Relaxed structures from a DFT study of a Si dangling bond (backed by two Si and one O) near the interface of HfO2/SiO2 on Si(001)

They can include metastable forms and reference structures, such as a clean host or a free molecule. Learned potentials proposed many of the starting structures, and made any amorphous part.

A reaction's end (ClH5Hf33O130Si122), relaxed in HSE06:
291
Lattice="10.8885 0 0 0 10.8885 0 1.0762 -0.3654 37.9438" pbc="T T T"
O 2.857 2.707 0.17
O 8.3 8.101 0.23
Si 4.023 3.843 0.3
Si 9.454 9.243 0.273
Si 1.592 1.714 0.43
Si 2.023 7.069 0.364
Si 7.184 6.958 0.513
Si 4.111 9.38 0.543
Si 7.506 1.781 0.584
Si 9.169 3.557 0.634
Si 0.246 8.138 1.547
Si 2.798 0.043 1.67
Si 8.475 -0.004 1.721
Si 5.664 2.763 1.662
Si 3.018 5.46 1.717
Si 8.296 5.371 1.81
Si 5.632 8.152 1.811
Si 0.097 2.744 1.865
Si 4.265 1.37 2.998
Si 9.783 6.781 2.998
Si 1.504 9.515 3.03
Si 1.554 4.15 3.071
Si 7.035 9.557 3.071
Si 9.775 1.274 3.2
Si 6.916 4.085 3.167
Si 4.328 6.764 3.163
Si 5.624 0.014 4.396
Si 2.921 2.734 4.385
Si 8.342 2.689 4.441
Si 0.206 5.475 4.443
Si 2.901 8.172 4.399
Si 8.407 8.15 4.38
Si 0.237 10.822 4.515
Si 5.637 5.435 4.557
Si 1.598 1.362 5.791
Si 6.975 1.35 5.789
Si 4.24 4.061 5.822
Si 9.725 4.076 5.774
Si 1.556 6.829 5.79
Si 7.053 6.82 5.808
Si 4.277 9.528 5.769
Si 9.723 9.481 5.814
Si 8.351 -0.016 7.121
Si 0.205 2.717 7.133
Si 5.63 2.711 7.147
Si 2.9 5.46 7.141
Si 5.656 8.177 7.138
Si 2.943 0.006 7.16
Si 8.387 5.434 7.164
Si 11.087 8.144 7.172
Si 9.709 1.349 8.476
Si 4.306 1.363 8.528
Si 1.552 4.102 8.493
Si 6.992 4.07 8.498
Si 4.287 6.798 8.492
Si 9.736 6.792 8.54
Si 1.564 9.517 8.499
Si 7.017 9.533 8.506
Si 11.049 -0.033 9.825
Si 8.34 2.695 9.85
Si 2.947 2.773 9.834
Si 5.685 0.011 9.87
Si 5.641 5.434 9.857
Si 11.091 5.43 9.885
Si 2.946 8.171 9.855
Si 8.359 8.165 9.875
Si 1.554 1.368 11.067
Si 9.676 4.073 11.192
Si 1.579 6.811 11.213
Si 6.979 6.805 11.216
Si 4.347 9.524 11.198
Si 7.02 1.347 11.283
Si 4.309 4.095 11.267
Si 9.699 9.526 11.26
Si 2.961 0.078 12.396
Si 11.053 2.643 12.423
Si 5.669 2.72 12.649
Si 2.961 5.509 12.597
Si 8.331 5.453 12.565
Si 5.675 8.171 12.626
Si 11.103 8.165 12.57
Si 8.323 -0.05 12.688
Si 1.523 4.033 13.693
Si 1.663 9.598 13.737
Si 4.272 1.303 13.923
Si 9.778 1.314 13.917
Si 9.724 6.808 13.919
Si 7.005 4.115 14.015
Si 4.249 6.911 14.042
Si 6.997 9.469 14.145
Si 2.616 2.513 15.052
Si 10.928 5.172 15.051
Si 0.554 0.179 15.151
Si 8.718 2.961 15.171
Si 3.276 8.768 15.208
Si 5.09 10.39 15.223
Si 5.849 5.76 15.303
Si 8.237 7.839 15.453
O 1.559 1.388 15.585
O 9.833 4.076 15.647
O 7.057 6.759 15.751
H 0.825 5.793 16.138
O 3.035 3.332 16.39
O 8.167 2.191 16.502
H 5.367 -0.071 16.624
O 11.204 10.249 16.553
O 5.115 5.403 16.712
O 2.494 8.658 16.677
O 8.909 8.096 16.938
Si 1.288 9.367 17.525
Si 2.578 3.389 17.939
O 6.468 3.548 17.886
Si 7.856 2.724 17.996
O 10.035 5.927 17.981
O 1.061 3.994 18.07
Si 5.308 4.646 18.115
Si 9.789 7.515 18.182
O 11.226 8.253 18.207
O 2.658 1.907 18.549
O 9.215 3.49 18.475
O 3.819 4.209 18.615
Si 10.494 4.507 18.635
O 1.964 10.268 18.685
O 7.458 1.512 18.959
O 5.936 5.568 19.289
Si 2.059 0.771 19.511
O 9.019 7.76 19.616
O 11.446 1.277 19.882
O 6.663 10.088 19.968
Si 7.529 0.558 20.245
O 10.704 4.746 20.206
O 9.122 0.27 20.44
Si 6.374 5.199 20.805
O 2.927 0.611 20.856
Si 10.385 1.044 21.05
O 7.814 4.546 21.088
Si 9.195 8 21.213
Hf 5.993 8.812 21.293
O 5.269 4.177 21.44
O 6.368 6.674 21.498
O 7.069 1.222 21.633
O 10.355 8.959 21.605
O 3.243 5.781 21.668
Hf 9.707 4.479 21.822
O 10.029 2.428 21.891
O 4.148 8.249 21.874
O 7.849 8.571 22.03
O 9.312 6.589 22.062
O 1.554 7.726 22.147
O 2.842 3.172 22.173
Si 3.878 4.391 22.197
O 11.037 0.295 22.331
Si 3.013 7.211 22.368
O 5.41 10.278 22.57
Hf 3.13 1.058 22.77
O 11.27 4.823 23.145
Hf 0.694 9.255 23.124
Hf 7.574 6.654 23.321
O 2.59 9.981 23.276
Hf 6.573 0.869 23.52
O 4.884 1.958 23.567
O 1.579 1.839 23.718
O 3.834 4.623 23.85
O 6.466 5.031 23.825
Hf 10.431 1.564 23.947
O 8.849 4.886 23.942
O 8.401 2.006 23.999
O 3.347 7.233 24.039
O 5.877 7.629 24.04
Hf 4.44 9.215 24.121
Hf 1.836 3.85 24.175
Hf 10.42 6.053 24.726
O 11.456 7.849 24.655
O 10.632 10.632 24.729
O 8.721 7.457 24.782
O 6.219 10.176 24.885
Hf 7.493 3.629 25.013
Hf 5.038 5.94 24.988
O 3.71 0.35 25.061
O 10.999 3.084 25.257
O 1.371 5.505 25.449
O 6.568 1.699 25.521
Hf 4.531 2.211 25.701
O 2.707 3.026 25.89
O 5.578 4.028 25.93
Hf 2.153 7.336 26.004
O 3.703 8.795 26.016
O 6.693 6.29 26.332
O 3.753 6.047 26.504
O 8.605 9.779 26.523
O 9.785 6.017 26.603
Hf 6.824 -0.226 26.747
Hf 8.299 7.596 26.784
Hf 10.524 10.446 26.784
O 1.455 0.791 26.856
O 7.978 3.773 26.909
O 1.279 9.141 26.866
Hf 3.02 10.49 26.905
O 9.923 1.474 27.035
Hf 0.936 2.729 27.161
O 4.684 0.923 27.342
O 6.479 8.852 27.552
Hf 6.507 4.942 27.901
O 9.976 7.949 28.019
O 1.942 6.92 28.055
O 7.254 1.159 28.176
O 10.379 3.932 28.2
O 2.236 3.809 28.318
Hf 8.866 2.516 28.368
O 4.906 3.707 28.475
Hf 3.38 5.489 28.49
O 8.031 6.183 28.547
Hf 9.966 5.879 28.746
O 5.216 6.43 28.851
O 2.792 9.716 28.864
O 10.622 10.348 28.86
Hf 0.838 8.53 28.966
Hf 5.586 1.89 29.201
O 0.916 1.892 29.347
O 7.295 3.481 29.409
Hf 5.76 8.376 29.391
O 5.393 10.522 29.649
O 3.716 1.529 29.895
O 11.093 6.953 30.101
Hf 2.351 2.998 30.205
O 9.262 1.876 30.259
O 7.423 8.29 30.295
O 2.895 5.13 30.37
Hf 3.59 10.391 30.526
Hf 10.891 0.514 30.569
O 9.543 4.665 30.768
O 4.451 8.539 30.941
O 0.924 9.397 30.863
O 5.858 2.481 31.247
Hf 7.93 3.251 31.387
O 1.913 0.914 31.597
O 1.072 3.721 31.662
Si 7.775 8.41 31.862
O 3.529 3.425 32.049
Si 10.594 4.526 31.977
O 7.056 4.892 32.102
O 9.237 7.872 32.115
Hf 11.224 7.894 32.136
O 2.421 7.245 32.249
O 9.916 0.134 32.308
O 7.519 9.947 32.301
Si 4.823 2.603 32.507
Hf 2.536 5.232 32.455
O 7.832 1.72 32.633
O 11.257 5.844 32.614
O 6.604 7.554 32.653
O 3.116 9.863 32.659
Si 8.433 0.266 32.904
O 4.219 1.128 32.861
Si 2.701 0.501 32.98
O 4.748 6.016 32.978
Hf 4.08 8.021 33.01
O 9.802 3.62 33.097
Si 6.397 5.958 33.082
O 5.417 3.299 33.856
O 11.172 8.696 33.952
O 1.901 0.807 34.313
O 2.42 5.187 34.42
O 8.154 0.053 34.533
O 7.169 5.852 34.514
H 6.637 9.935 34.47
Si 10.004 3.452 34.748
O 3.296 7.625 34.805
Cl 5.498 9.412 34.873
O 11.519 2.905 35.121
O 8.84 2.464 35.233
O 9.591 4.896 35.327
O 9.219 7.462 35.254
O 3.485 2.525 35.355
Si 5.1 2.809 35.39
Si 2.385 6.438 35.438
Si 10.726 8.108 35.374
Si 1.954 1.955 35.464
Si 8.451 6.058 35.495
Si 7.815 1.266 35.573
O 6.216 1.612 35.551
O 11.754 6.92 35.744
O 5.41 3.806 36.642
O 10.788 9.185 36.62
O 1.869 1.246 36.92
O 2.857 5.92 36.907
O 7.828 6.004 36.994
O 8.171 0.787 37.061
H 10.717 3.607 37.243
H 5.935 9.672 37.395
O 4.133 7.904 37.896

A reaction's end (ClH5Hf33O130Si122), relaxed in HSE06:
291
Lattice="10.8885 0 0 0 10.8885 0 1.0762 -0.3654 37.9438" pbc="T T T"
O 2.87 8.265 0.078
O 2.847 2.71 0.167
O 8.288 8.118 0.21
Si 4.02 3.834 0.301
Si 9.439 9.261 0.27
Si 1.581 1.721 0.42
Si 1.903 6.996 0.415
Si 7.203 6.947 0.479
Si 4.023 9.329 0.472
Si 7.515 1.812 0.59
Si 9.175 3.579 0.642
Si 2.802 0.053 1.632
Si 0.18 8.123 1.579
Si 8.459 0.008 1.717
Si 5.658 2.767 1.665
Si 2.994 5.431 1.728
Si 5.611 8.147 1.728
Si 8.288 5.38 1.82
Si 0.09 2.741 1.866
Si 4.254 1.368 2.988
Si 9.744 6.783 3.034
Si 1.503 9.511 3.003
Si 7.001 9.551 3.033
Si 1.54 4.133 3.086
Si 4.313 6.777 3.128
Si 9.764 1.273 3.198
Si 6.903 4.091 3.168
Si 5.607 0.006 4.381
Si 2.909 2.721 4.388
Si 8.331 2.691 4.438
Si 0.192 5.471 4.448
Si 2.891 8.173 4.384
Si 8.363 8.158 4.38
Si 5.617 5.45 4.541
Si 0.236 10.818 4.499
Si 6.961 1.346 5.776
Si 1.584 1.354 5.793
Si 4.228 4.065 5.809
Si 9.711 4.074 5.777
Si 1.548 6.83 5.782
Si 7.026 6.822 5.811
Si 4.262 9.526 5.762
Si 9.708 9.484 5.797
Si 8.341 -0.014 7.112
Si 5.618 2.712 7.134
Si 11.081 2.713 7.131
Si 2.888 5.459 7.135
Si 5.635 8.178 7.14
Si 2.931 0.002 7.158
Si 8.37 5.435 7.16
Si 11.071 8.144 7.159
Si 9.695 1.348 8.473
Si 4.295 1.365 8.52
Si 1.54 4.102 8.488
Si 6.978 4.067 8.492
Si 4.271 6.797 8.491
Si 9.723 6.793 8.532
Si 1.548 9.514 8.493
Si 7.006 9.535 8.5
Si 11.037 -0.034 9.821
Si 8.328 2.696 9.846
Si 2.936 2.773 9.829
Si 5.675 0.013 9.864
Si 5.628 5.433 9.853
Si 11.079 5.431 9.879
Si 2.93 8.169 9.852
Si 8.348 8.165 9.87
Si 1.543 1.367 11.062
Si 9.665 4.073 11.188
Si 1.566 6.81 11.211
Si 6.969 6.804 11.211
Si 4.335 9.524 11.191
Si 7.008 1.348 11.28
Si 4.298 4.094 11.264
Si 9.687 9.526 11.257
Si 2.95 0.077 12.39
Si 11.043 2.643 12.419
Si 5.659 2.72 12.647
Si 2.95 5.508 12.594
Si 8.321 5.453 12.562
Si 5.664 8.171 12.621
Si 11.092 8.165 12.567
Si 8.313 -0.05 12.685
Si 1.514 4.032 13.691
Si 1.653 9.598 13.733
Si 4.262 1.303 13.918
Si 9.769 1.313 13.915
Si 9.714 6.808 13.917
Si 6.996 4.114 14.013
Si 4.24 6.91 14.039
Si 6.988 9.468 14.141
Si 10.918 5.171 15.047
Si 0.546 0.179 15.149
Si 2.608 2.513 15.05
Si 8.709 2.959 15.17
Si 3.267 8.768 15.204
Si 5.081 10.39 15.218
Si 5.841 5.76 15.302
Si 8.229 7.839 15.452
O 1.55 1.389 15.582
O 9.823 4.076 15.644
O 7.048 6.76 15.749
H 0.815 5.793 16.135
O 3.031 3.33 16.388
O 8.161 2.19 16.502
H 5.357 -0.07 16.619
O 11.197 10.25 16.552
O 5.11 5.402 16.711
O 2.487 8.66 16.674
O 8.902 8.094 16.937
Si 1.283 9.369 17.523
Si 2.575 3.389 17.938
O 6.464 3.547 17.886
Si 7.853 2.724 17.997
O 10.032 5.927 17.981
O 1.058 3.994 18.067
Si 5.305 4.646 18.115
Si 9.785 7.515 18.181
O 11.222 8.255 18.205
O 2.655 1.907 18.549
O 9.213 3.491 18.473
O 3.816 4.209 18.614
Si 10.492 4.507 18.633
O 1.961 10.269 18.683
O 7.457 1.514 18.964
O 5.935 5.567 19.288
Si 2.058 0.771 19.511
O 9.017 7.762 19.616
O 11.445 1.277 19.884
O 6.661 10.09 19.973
Si 7.529 0.559 20.25
O 10.704 4.744 20.204
O 9.122 0.27 20.442
Si 6.377 5.2 20.804
O 2.927 0.61 20.856
Si 10.385 1.044 21.052
O 7.817 4.547 21.086
Si 9.198 8.001 21.214
Hf 5.995 8.812 21.298
O 5.273 4.178 21.44
O 6.372 6.675 21.497
O 7.071 1.222 21.639
O 10.36 8.958 21.604
O 3.247 5.782 21.67
Hf 9.71 4.479 21.822
O 10.031 2.429 21.893
O 4.15 8.251 21.875
O 7.853 8.571 22.032
O 9.315 6.588 22.061
O 2.849 3.172 22.174
Si 3.883 4.393 22.198
O 1.557 7.726 22.151
O 11.036 0.294 22.333
Si 3.017 7.212 22.371
O 5.413 10.277 22.578
Hf 3.136 1.058 22.77
O 11.275 4.822 23.146
Hf 0.697 9.255 23.125
Hf 7.578 6.654 23.32
O 2.594 9.983 23.278
Hf 6.579 0.866 23.528
O 4.89 1.956 23.573
O 1.584 1.838 23.716
O 6.469 5.03 23.825
Hf 10.436 1.563 23.949
O 3.838 4.625 23.851
O 8.853 4.885 23.942
O 8.406 2.004 24.003
O 3.35 7.236 24.043
O 5.88 7.629 24.039
Hf 4.442 9.217 24.127
Hf 1.842 3.849 24.174
Hf 10.424 6.053 24.726
O 11.461 7.85 24.658
O 10.643 10.633 24.734
O 8.726 7.458 24.778
O 6.221 10.173 24.896
Hf 7.498 3.629 25.014
Hf 5.043 5.94 24.99
O 3.715 0.348 25.068
O 11.007 3.083 25.258
O 6.575 1.698 25.526
O 1.376 5.505 25.45
Hf 4.538 2.207 25.706
O 2.715 3.026 25.89
O 5.584 4.028 25.932
Hf 2.156 7.336 26.007
O 3.711 8.792 26.025
O 6.699 6.289 26.328
O 3.755 6.048 26.506
O 8.612 9.787 26.518
O 9.79 6.018 26.602
Hf 6.829 -0.228 26.757
Hf 8.304 7.6 26.78
Hf 10.532 10.446 26.788
O 1.464 0.791 26.858
O 7.988 3.775 26.907
O 1.286 9.14 26.871
Hf 3.025 10.488 26.913
O 9.937 1.474 27.043
Hf 0.945 2.73 27.16
O 4.696 0.917 27.348
O 6.514 8.841 27.569
Hf 6.515 4.939 27.898
O 9.981 7.955 28.016
O 1.943 6.919 28.063
O 7.266 1.157 28.181
O 10.392 3.934 28.197
O 2.249 3.81 28.317
Hf 8.878 2.518 28.374
O 4.914 3.7 28.474
Hf 3.384 5.494 28.492
O 8.031 6.194 28.544
Hf 9.965 5.88 28.743
O 5.225 6.419 28.846
O 2.784 9.728 28.873
O 10.632 10.347 28.868
Hf 0.84 8.531 28.974
Hf 5.602 1.898 29.203
O 0.939 1.89 29.355
O 7.305 3.483 29.405
Hf 5.781 8.354 29.403
O 5.411 10.5 29.651
O 3.739 1.523 29.901
O 11.073 6.96 30.109
Hf 2.373 2.994 30.198
O 9.282 1.894 30.26
O 2.907 5.132 30.375
O 7.391 8.242 30.39
Hf 3.616 10.379 30.527
Hf 10.908 0.508 30.577
O 9.556 4.671 30.748
O 4.432 8.502 30.913
O 0.925 9.379 30.88
O 5.867 2.506 31.245
Hf 7.941 3.261 31.392
O 1.956 0.865 31.607
O 1.082 3.71 31.653
Si 10.603 4.519 31.957
Si 7.735 8.43 31.954
O 3.528 3.411 32.055
O 7.071 4.941 32.06
Hf 11.183 7.889 32.142
O 9.196 7.868 32.196
O 9.9 0.119 32.269
O 2.421 7.234 32.264
O 7.49 9.972 32.346
Si 4.841 2.617 32.512
Hf 2.534 5.209 32.459
O 7.837 1.73 32.627
O 11.264 5.835 32.602
O 3.227 9.858 32.703
O 6.539 7.605 32.775
Si 8.438 0.274 32.929
O 4.259 1.141 32.884
Si 2.754 0.491 32.995
O 4.757 5.979 32.972
Hf 4.07 7.974 32.987
O 9.807 3.61 33.071
Si 6.409 5.955 33.093
O 5.43 3.332 33.853
O 11.195 8.736 33.938
O 1.934 0.787 34.316
O 2.439 5.222 34.421
O 7.263 5.814 34.476
O 8.317 0.112 34.554
Si 10.034 3.463 34.727
O 3.386 7.637 34.827
O 11.545 2.894 35.087
O 8.828 2.557 35.25
O 3.509 2.518 35.348
O 9.712 4.941 35.272
O 9.261 7.485 35.25
Si 5.13 2.8 35.38
Si 2.423 6.467 35.447
Si 10.753 8.16 35.367
O 6.256 1.62 35.505
Si 1.976 1.95 35.452
Si 8.535 6.058 35.462
Si 7.861 1.289 35.558
O 11.81 6.997 35.731
H 5.257 6.836 36.188
H 5.604 6.191 36.293
O 5.428 3.784 36.648
O 10.799 9.221 36.627
Cl 5.902 9.583 36.623
O 1.866 1.256 36.911
O 2.812 5.893 36.922
O 7.927 5.941 36.964
O 8.217 0.854 37.058
H 10.716 3.625 37.247

A reaction's end (ClH3Hf33O130Si122), relaxed in HSE06:
289
Lattice="10.8885 0 0 0 10.8885 0 1.0762 -0.3654 37.9438" pbc="T T T"
O 2.947 8.207 0.05
O 2.864 2.707 0.158
O 8.308 8.104 0.217
Si 4.032 3.839 0.295
Si 9.453 9.252 0.272
Si 1.595 1.721 0.41
Si 1.937 6.979 0.404
Si 7.204 6.951 0.494
Si 4.064 9.304 0.451
Si 7.525 1.805 0.585
Si 9.188 3.57 0.638
Si 2.825 0.037 1.597
Si 0.209 8.117 1.563
Si 8.473 0.002 1.714
Si 5.672 2.766 1.657
Si 3.008 5.421 1.735
Si 8.301 5.373 1.813
Si 5.631 8.151 1.753
Si 0.106 2.735 1.863
Si 4.269 1.356 2.97
Si 9.765 6.776 3.02
Si 1.528 9.506 2.988
Si 7.023 9.553 3.044
Si 1.554 4.123 3.088
Si 4.326 6.771 3.133
Si 9.779 1.267 3.194
Si 6.918 4.086 3.164
Si 5.621 0.006 4.379
Si 2.925 2.708 4.38
Si 8.346 2.686 4.434
Si 0.205 5.466 4.444
Si 2.905 8.169 4.382
Si 8.387 8.15 4.376
Si 5.634 5.443 4.54
Si 0.256 10.811 4.488
Si 1.6 1.347 5.787
Si 6.975 1.343 5.774
Si 4.243 4.056 5.803
Si 9.725 4.07 5.774
Si 1.561 6.826 5.778
Si 7.045 6.818 5.806
Si 4.277 9.523 5.758
Si 9.729 9.479 5.792
Si 8.357 -0.019 7.105
Si 0.208 2.708 7.126
Si 5.632 2.708 7.133
Si 2.903 5.453 7.128
Si 5.652 8.174 7.134
Si 2.946 -0.003 7.156
Si 8.385 5.431 7.158
Si 11.087 8.14 7.157
Si 9.71 1.344 8.468
Si 4.309 1.361 8.517
Si 1.554 4.097 8.483
Si 6.992 4.064 8.491
Si 4.286 6.792 8.485
Si 9.737 6.789 8.53
Si 1.563 9.509 8.492
Si 7.022 9.531 8.495
Si 11.05 -0.038 9.818
Si 8.342 2.691 9.842
Si 2.949 2.769 9.826
Si 5.642 5.429 9.85
Si 2.945 8.164 9.848
Si 5.69 0.009 9.859
Si 11.093 5.426 9.876
Si 8.362 8.161 9.867
Si 1.556 1.364 11.059
Si 9.678 4.07 11.185
Si 1.579 6.806 11.207
Si 6.981 6.801 11.209
Si 4.349 9.521 11.187
Si 7.021 1.344 11.277
Si 4.311 4.091 11.261
Si 9.7 9.522 11.254
Si 2.963 0.074 12.387
Si 11.055 2.64 12.417
Si 5.671 2.717 12.644
Si 8.333 5.449 12.559
Si 2.963 5.505 12.591
Si 5.676 8.168 12.618
Si 11.105 8.161 12.564
Si 8.325 -0.054 12.682
Si 1.525 4.029 13.688
Si 1.665 9.595 13.73
Si 4.274 1.301 13.916
Si 9.779 1.311 13.912
Si 9.725 6.805 13.914
Si 7.006 4.111 14.012
Si 4.251 6.909 14.036
Si 6.999 9.466 14.138
Si 2.618 2.511 15.048
Si 10.929 5.169 15.046
Si 0.557 0.176 15.145
Si 8.72 2.956 15.169
Si 3.278 8.767 15.203
Si 5.093 10.388 15.215
Si 5.851 5.759 15.299
Si 8.24 7.837 15.449
O 1.561 1.385 15.579
O 9.834 4.073 15.642
O 7.06 6.757 15.746
H 0.826 5.79 16.133
O 3.037 3.329 16.387
O 8.172 2.188 16.502
O 11.207 10.248 16.548
H 5.37 -0.074 16.616
O 5.116 5.405 16.708
O 2.498 8.661 16.674
O 8.911 8.095 16.934
Si 1.292 9.369 17.521
Si 2.581 3.389 17.936
O 6.475 3.554 17.877
Si 7.86 2.726 17.995
O 10.039 5.928 17.979
O 1.066 3.996 18.068
Si 5.312 4.648 18.111
Si 9.793 7.516 18.179
O 11.23 8.254 18.203
O 2.659 1.907 18.548
O 9.22 3.491 18.473
O 3.824 4.208 18.611
Si 10.498 4.509 18.633
O 1.965 10.27 18.683
O 7.456 1.522 18.965
O 5.939 5.569 19.286
Si 2.061 0.772 19.511
O 9.024 7.764 19.614
O 11.448 1.279 19.883
O 6.661 10.096 19.973
Si 7.529 0.565 20.25
O 10.708 4.747 20.204
O 9.122 0.276 20.44
Si 6.377 5.204 20.803
O 2.928 0.614 20.857
Si 10.386 1.049 21.051
O 7.817 4.552 21.087
Si 9.2 8.005 21.212
Hf 5.994 8.818 21.297
O 5.272 4.183 21.44
O 6.37 6.679 21.495
O 7.072 1.227 21.64
O 10.359 8.964 21.604
O 3.246 5.788 21.67
Hf 9.71 4.484 21.821
O 10.031 2.434 21.891
O 4.149 8.257 21.873
O 7.853 8.575 22.028
O 9.316 6.593 22.06
O 2.848 3.178 22.174
Si 3.882 4.399 22.198
O 1.556 7.731 22.151
O 11.037 0.299 22.333
Si 3.016 7.218 22.37
O 5.414 10.282 22.578
Hf 3.135 1.065 22.77
O 11.273 4.828 23.146
Hf 0.697 9.261 23.125
Hf 7.577 6.659 23.319
O 2.593 9.988 23.279
Hf 6.577 0.872 23.528
O 4.889 1.961 23.573
O 1.583 1.845 23.717
O 6.468 5.037 23.826
Hf 10.435 1.57 23.948
O 3.837 4.631 23.851
O 8.852 4.891 23.942
O 8.405 2.011 24.003
O 3.349 7.242 24.042
O 5.879 7.636 24.038
Hf 4.441 9.223 24.127
Hf 1.84 3.856 24.175
Hf 10.422 6.06 24.726
O 11.459 7.857 24.659
O 10.639 10.64 24.734
O 8.724 7.465 24.778
O 6.218 10.18 24.898
Hf 7.497 3.635 25.014
Hf 5.041 5.947 24.989
O 3.712 0.356 25.068
O 11.005 3.088 25.258
O 6.573 1.705 25.527
O 1.373 5.512 25.451
Hf 4.536 2.214 25.706
O 2.712 3.032 25.89
O 5.582 4.035 25.932
Hf 2.154 7.343 26.008
O 3.708 8.8 26.025
O 6.695 6.298 26.329
O 3.752 6.054 26.506
O 8.609 9.794 26.52
O 9.787 6.025 26.602
Hf 6.826 -0.22 26.759
Hf 8.302 7.607 26.78
Hf 10.529 10.454 26.789
O 1.46 0.798 26.859
O 7.985 3.782 26.909
O 1.283 9.147 26.872
Hf 3.022 10.495 26.913
O 9.933 1.482 27.046
Hf 0.94 2.736 27.161
O 4.693 0.924 27.348
O 6.509 8.851 27.57
Hf 6.512 4.947 27.898
O 9.978 7.961 28.017
O 1.939 6.926 28.063
O 7.262 1.167 28.184
O 10.389 3.942 28.198
O 2.245 3.814 28.317
Hf 8.875 2.527 28.378
O 4.911 3.708 28.473
Hf 3.381 5.498 28.49
O 8.028 6.202 28.543
Hf 9.961 5.887 28.744
O 5.219 6.427 28.846
O 2.781 9.736 28.875
O 10.627 10.354 28.869
Hf 0.836 8.538 28.975
Hf 5.597 1.907 29.206
O 0.931 1.896 29.356
O 7.302 3.495 29.409
Hf 5.772 8.363 29.402
O 5.405 10.511 29.653
O 3.734 1.532 29.901
O 11.068 6.968 30.11
Hf 2.365 3.001 30.2
O 9.277 1.901 30.264
O 2.899 5.139 30.373
O 7.382 8.243 30.387
Hf 3.61 10.389 30.529
Hf 10.9 0.515 30.579
O 9.55 4.679 30.752
O 4.425 8.513 30.914
O 0.918 9.386 30.882
O 5.861 2.52 31.247
Hf 7.935 3.272 31.397
O 1.951 0.873 31.606
O 1.075 3.718 31.656
Si 10.597 4.528 31.962
Si 7.724 8.436 31.952
O 3.52 3.419 32.056
O 7.079 4.95 32.089
Hf 11.173 7.896 32.143
O 9.185 7.876 32.199
O 9.892 0.122 32.272
O 2.413 7.247 32.27
O 7.48 9.98 32.335
Si 4.835 2.626 32.514
Hf 2.531 5.22 32.455
O 7.831 1.737 32.626
O 11.257 5.844 32.605
O 3.217 9.868 32.711
O 6.525 7.615 32.772
Si 8.427 0.279 32.928
O 4.254 1.149 32.882
Si 2.747 0.503 32.996
O 4.742 5.985 32.955
Hf 4.065 7.986 32.99
O 9.798 3.624 33.078
Si 6.391 5.967 33.102
O 5.427 3.339 33.853
O 11.189 8.727 33.945
O 1.923 0.811 34.312
O 2.438 5.219 34.416
O 7.197 5.853 34.515
O 8.292 0.111 34.55
Si 10.013 3.473 34.735
O 3.411 7.623 34.836
O 11.53 2.914 35.094
O 8.818 2.549 35.25
O 3.5 2.538 35.346
O 9.656 4.941 35.29
O 9.256 7.48 35.261
Si 5.122 2.817 35.383
Si 2.436 6.459 35.447
Si 10.753 8.145 35.374
O 6.241 1.628 35.519
Si 1.967 1.972 35.45
Si 8.491 6.072 35.482
Si 7.845 1.287 35.561
O 11.822 6.991 35.736
O 5.423 3.811 36.643
O 10.804 9.213 36.628
Cl 5.98 9.495 36.598
O 1.866 1.27 36.907
O 2.84 5.873 36.913
O 7.872 5.979 36.979
O 8.211 0.846 37.057
H 10.731 3.621 37.244
